Relaxed structures: R-3m Ge4As2Te7(0001) on R-3 ScCl3(0001)

7 cells of Ge4As2Te7(0001) on 3 of ScCl3(0001), with [1-540] along [10-10]; the film is strained by +0.3% and +0.3% in the plane and −0.1% along its normal. The learned potential PET-MAD placed the film on the substrate, for up to three pairs of terminations. DFT then relaxed up to 6 Å on each side of the interface, with the rest of the substrate held and the rest of the film rigid, and the same atoms of each slab alone.

The interface (14 As, 72 Cl, 28 Ge, 24 Sc and 49 Te atoms), relaxed in r2SCAN+rVV10:
187
Lattice="0 10.9953 0 -9.5222 -5.4976 0 0 0 57.6" pbc="T T F"
Cl -8.39 -3.798 6.517
Cl -5.442 -1.831 6.517
Cl -8.389 0.133 6.517
Cl -2.041 0.133 6.517
Cl -5.216 1.699 6.517
Cl -8.616 3.667 6.517
Cl -2.268 3.666 6.517
Cl -5.215 5.631 6.517
Cl -2.042 7.197 6.517
Sc -6.352 -3.663 7.935
Sc -6.351 0.001 7.934
Sc -0.003 0.001 7.934
Sc -3.178 1.834 7.935
Sc -3.177 5.499 7.934
Sc -0.004 7.332 7.935
Cl -7.266 -1.836 9.346
Cl -4.305 0.128 9.345
Cl -7.483 1.708 9.348
Cl -1.135 1.708 9.348
Cl -4.091 3.662 9.346
Cl -7.479 5.625 9.345
Cl -1.131 5.625 9.345
Cl -4.309 7.205 9.348
Cl -0.917 9.159 9.346
Cl -8.602 -3.663 12.416
Cl -5.22 -1.714 12.416
Cl -8.397 -0.12 12.416
Cl -2.049 -0.12 12.416
Cl -5.428 1.835 12.416
Cl -8.394 3.783 12.416
Cl -2.046 3.783 12.416
Cl -5.223 5.378 12.416
Cl -2.254 7.332 12.416
Sc -3.174 -1.832 13.831
Sc -6.348 0 13.83
Sc 0 0 13.83
Sc -6.348 3.665 13.831
Sc 0 3.665 13.831
Sc -3.174 5.498 13.83
Cl -7.473 -1.712 15.244
Cl -4.303 -0.118 15.244
Cl -7.269 1.831 15.244
Cl -0.92 1.831 15.244
Cl -4.299 3.785 15.244
Cl -7.477 5.379 15.244
Cl -1.129 5.379 15.244
Cl -4.094 7.328 15.244
Cl -1.125 9.283 15.244
Cl -8.394 -3.547 18.286
Cl -5.223 -1.953 18.286
Cl -8.602 0.002 18.286
Cl -2.254 0.002 18.286
Cl -5.22 1.951 18.286
Cl -8.397 3.545 18.286
Cl -2.049 3.545 18.286
Cl -5.428 5.5 18.286
Cl -2.046 7.448 18.286
Sc -6.348 -3.665 19.7
Sc -3.174 -1.832 19.699
Sc -3.174 1.833 19.7
Sc -6.348 3.665 19.699
Sc 0 3.665 19.699
Sc 0 7.33 19.7
Cl -7.477 -1.951 21.113
Cl -4.094 -0.002 21.113
Cl -7.473 1.953 21.113
Cl -1.125 1.953 21.113
Cl -4.303 3.547 21.113
Cl -7.269 5.496 21.113
Cl -0.92 5.496 21.113
Cl -4.299 7.45 21.113
Cl -1.129 9.044 21.113
Cl -5.454 -1.846 24.124
Cl -8.44 0.15 24.129
Cl -5.221 1.738 24.127
Cl -8.426 -3.795 24.164
Cl -2.052 0.138 24.172
Cl -8.637 3.692 24.175
Cl -2.264 3.694 24.202
Cl -5.239 5.607 24.199
Cl -2.09 7.229 24.203
Sc -6.37 0.013 25.499
Sc -6.381 -3.652 25.569
Sc -0.025 0.014 25.607
Sc -3.197 1.841 25.576
Sc -3.199 5.511 25.625
Sc -0.018 7.349 25.58
Cl -7.329 -1.79 26.91
Cl -4.331 0.083 26.916
Cl -7.453 1.736 26.924
Cl -1.179 1.7 27.026
Cl -4.084 3.655 27.033
Cl -7.516 5.675 27.029
Cl -1.151 5.676 27.033
Cl -4.369 7.204 27.027
Cl -0.901 9.168 27.031
Te -6.935 -2.305 30.54
Te -0.144 0.063 30.524
Te -4.228 0.871 30.537
Te -8.328 1.629 30.536
Te -1.508 3.982 30.517
Te -5.589 4.777 30.514
Te -2.858 7.923 30.518
As -9.212 -3.082 32.038
As -2.399 -0.724 32.038
As -3.766 3.205 32.03
As -7.85 3.998 32.034
As -1.043 6.348 32.032
As -5.127 7.132 32.031
As -6.486 0.066 32.054
Te -4.676 -1.501 33.882
Te -8.755 -0.719 33.883
Te -1.952 1.639 33.884
Te -6.037 2.422 33.884
Te -3.315 5.566 33.902
Te -7.394 6.348 33.882
Te -0.598 8.709 33.88
Ge -6.941 -2.291 35.564
Ge -0.139 0.065 35.564
Ge -4.22 0.851 35.564
Ge -8.301 1.636 35.564
Ge -1.499 3.992 35.564
Ge -5.58 4.778 35.564
Ge -2.86 7.919 35.564
Te -9.209 -3.073 37.36
Te -2.408 -0.717 37.36
Te -6.489 0.068 37.36
Te -3.768 3.21 37.36
Te -7.849 3.995 37.36
Te -1.047 6.351 37.36
Te -5.128 7.137 37.36
Ge -4.672 -1.506 39.065
Ge -8.753 -0.72 39.065
Ge -1.952 1.636 39.065
Ge -6.032 2.421 39.065
Ge -3.312 5.563 39.065
Ge -7.393 6.348 39.065
Ge -0.591 8.704 39.065
Te -6.942 -2.288 40.826
Te -0.141 0.068 40.826
Te -4.221 0.853 40.826
Te -8.302 1.638 40.826
Te -1.501 3.994 40.826
Te -5.582 4.78 40.826
Te -2.861 7.921 40.826
Ge -9.204 -3.077 42.578
Ge -2.403 -0.721 42.578
Ge -6.484 0.064 42.578
Ge -3.763 3.206 42.578
Ge -7.844 3.991 42.578
Ge -1.043 6.347 42.578
Ge -5.124 7.133 42.578
Te -4.674 -1.505 44.29
Te -8.755 -0.719 44.29
Te -1.954 1.637 44.29
Te -6.035 2.422 44.29
Te -3.314 5.564 44.29
Te -7.395 6.349 44.29
Te -0.593 8.705 44.29
Ge -6.936 -2.292 46.08
Ge -0.135 0.064 46.08
Ge -4.216 0.849 46.08
Ge -8.297 1.635 46.08
Ge -1.495 3.991 46.08
Ge -5.576 4.776 46.08
Ge -2.855 7.918 46.08
Te -9.208 -3.071 47.742
Te -2.407 -0.715 47.742
Te -6.488 0.07 47.742
Te -3.767 3.212 47.742
Te -7.848 3.997 47.742
Te -1.046 6.353 47.742
Te -5.127 7.138 47.742
As -4.666 -1.506 49.571
As -8.747 -0.721 49.571
As -1.945 1.635 49.571
As -6.026 2.421 49.571
As -3.306 5.562 49.571
As -7.387 6.348 49.571
As -0.585 8.704 49.571
Te -6.941 -2.29 51.102
Te -0.14 0.066 51.102
Te -4.221 0.852 51.102
Te -8.302 1.637 51.102
Te -1.5 3.993 51.102
Te -5.581 4.779 51.102
Te -2.86 7.92 51.102

The strained slab of R-3m Ge4As2Te7(0001) alone (14 As, 28 Ge and 49 Te atoms), relaxed in r2SCAN+rVV10:
91
Lattice="0 10.9953 0 -9.5222 -5.4976 0 0 0 33.6" pbc="T T F"
Te -6.95 -2.293 6.508
Te -0.149 0.063 6.508
Te -4.229 0.848 6.508
Te -8.31 1.633 6.508
Te -1.509 3.99 6.508
Te -5.59 4.775 6.508
Te -2.869 7.917 6.508
As -9.212 -3.079 8.017
As -2.41 -0.722 8.017
As -6.491 0.063 8.017
As -3.77 3.204 8.017
As -7.851 3.99 8.017
As -1.05 6.346 8.017
As -5.131 7.131 8.017
Te -4.679 -1.505 9.863
Te -8.76 -0.719 9.863
Te -1.958 1.637 9.863
Te -6.039 2.422 9.863
Te -3.318 5.564 9.863
Te -7.399 6.349 9.863
Te -0.598 8.705 9.863
Ge -6.945 -2.293 11.54
Ge -0.143 0.063 11.54
Ge -4.224 0.849 11.54
Ge -8.305 1.634 11.54
Ge -1.504 3.99 11.54
Ge -5.585 4.776 11.54
Ge -2.864 7.917 11.54
Te -9.214 -3.075 13.336
Te -2.412 -0.719 13.336
Te -6.493 0.066 13.336
Te -3.772 3.208 13.336
Te -7.853 3.993 13.336
Te -1.052 6.349 13.336
Te -5.133 7.135 13.336
Ge -4.677 -1.508 15.041
Ge -8.758 -0.722 15.041
Ge -1.956 1.634 15.041
Ge -6.037 2.419 15.041
Ge -3.316 5.561 15.041
Ge -7.397 6.346 15.041
Ge -0.596 8.702 15.041
Te -6.947 -2.291 16.802
Te -0.145 0.066 16.802
Te -4.226 0.851 16.802
Te -8.307 1.636 16.802
Te -1.505 3.992 16.802
Te -5.586 4.778 16.802
Te -2.866 7.919 16.802
Ge -9.209 -3.079 18.555
Ge -2.408 -0.723 18.555
Ge -6.488 0.062 18.555
Ge -3.768 3.204 18.555
Ge -7.849 3.989 18.555
Ge -1.047 6.345 18.555
Ge -5.128 7.13 18.555
Te -4.679 -1.507 20.266
Te -8.76 -0.721 20.266
Te -1.958 1.635 20.266
Te -6.039 2.42 20.266
Te -3.318 5.562 20.266
Te -7.399 6.347 20.266
Te -0.598 8.703 20.266
Ge -6.941 -2.295 22.056
Ge -0.139 0.061 22.056
Ge -4.22 0.847 22.056
Ge -8.301 1.632 22.056
Ge -1.5 3.988 22.056
Ge -5.58 4.774 22.056
Ge -2.86 7.915 22.056
Te -9.213 -3.074 23.718
Te -2.411 -0.717 23.718
Te -6.492 0.068 23.718
Te -3.772 3.209 23.718
Te -7.853 3.995 23.718
Te -1.051 6.351 23.718
Te -5.132 7.136 23.718
As -4.67 -1.508 25.547
As -8.751 -0.723 25.547
As -1.95 1.633 25.547
As -6.031 2.418 25.547
As -3.31 5.56 25.547
As -7.391 6.345 25.547
As -0.59 8.702 25.547
Te -6.946 -2.292 27.078
Te -0.144 0.064 27.078
Te -4.225 0.85 27.078
Te -8.306 1.635 27.078
Te -1.505 3.991 27.078
Te -5.585 4.777 27.078
Te -2.865 7.918 27.078
